Relaxed point defects in AgCuAl2S4 (I-42m)

Each is one defect in a periodic cell, named by the atoms that it adds and removes. Nearby atoms may have rearranged, and its site needn't be the most stable one. Unless it was free, the lattice is the bulk crystal's, which may come from another functional.

One Cu vacancy (Ag8Al16Cu7S32), relaxed in r2SCAN:
63
Lattice="-10.6132 0 0 0 -10.6132 0 15.9198 15.9198 11.1922" pbc="T T T"
Cu -7.967 -7.967 0.005
Ag 0 -5.307 0
Cu -2.646 -2.646 0.005
Ag -5.307 0 0
Ag 0 0 0.022
S -3.897 -6.717 1.512
S 1.419 -6.715 1.504
S -6.717 -3.897 1.512
S -1.419 -3.899 1.504
S -3.899 -1.419 1.504
S 1.428 -1.428 1.499
S -6.715 1.419 1.504
S -1.428 1.428 1.499
Al -2.649 -5.307 2.807
Al 2.649 -5.306 2.807
Al -5.307 -2.649 2.807
Al -0.028 -2.624 2.805
Al -2.624 -0.028 2.805
Al 2.624 0.028 2.805
Al -5.306 2.649 2.807
Al 0.028 2.624 2.805
S -4.06 -4.06 4.102
S 1.234 -4.058 4.087
S -1.188 -1.188 4.073
S 4.058 -1.234 4.087
S -4.058 1.234 4.087
S 1.188 1.188 4.073
S -1.234 4.058 4.087
S 4.06 4.06 4.102
Ag -2.592 -2.592 5.561
Ag 2.592 -2.592 5.631
Cu 5.307 0 5.596
Ag -2.592 2.592 5.631
Ag 2.592 2.592 5.561
Cu 0 5.307 5.596
Cu 5.307 5.307 5.596
S 4.058 1.234 7.106
S 9.425 1.188 7.119
S 1.234 4.058 7.106
S 6.553 4.06 7.09
S 4.06 6.553 7.09
S 9.38 6.555 7.106
S 1.188 9.425 7.119
S 6.555 9.38 7.106
Al 5.306 2.649 8.385
Al 10.585 2.624 8.387
Al 2.649 5.306 8.385
Al 7.964 5.307 8.385
Al 5.307 7.964 8.385
Al 10.642 7.989 8.387
Al 2.624 10.585 8.387
Al 7.989 10.642 8.387
S 3.897 3.897 9.68
S 9.195 3.899 9.688
S 6.717 6.717 9.68
S 12.032 6.715 9.688
S 3.899 9.195 9.688
S 9.185 9.185 9.693
S 6.715 12.032 9.688
S 12.042 12.042 9.693
Cu 13.259 7.967 11.187
Ag 10.613 10.613 11.17
Cu 7.967 13.259 11.187
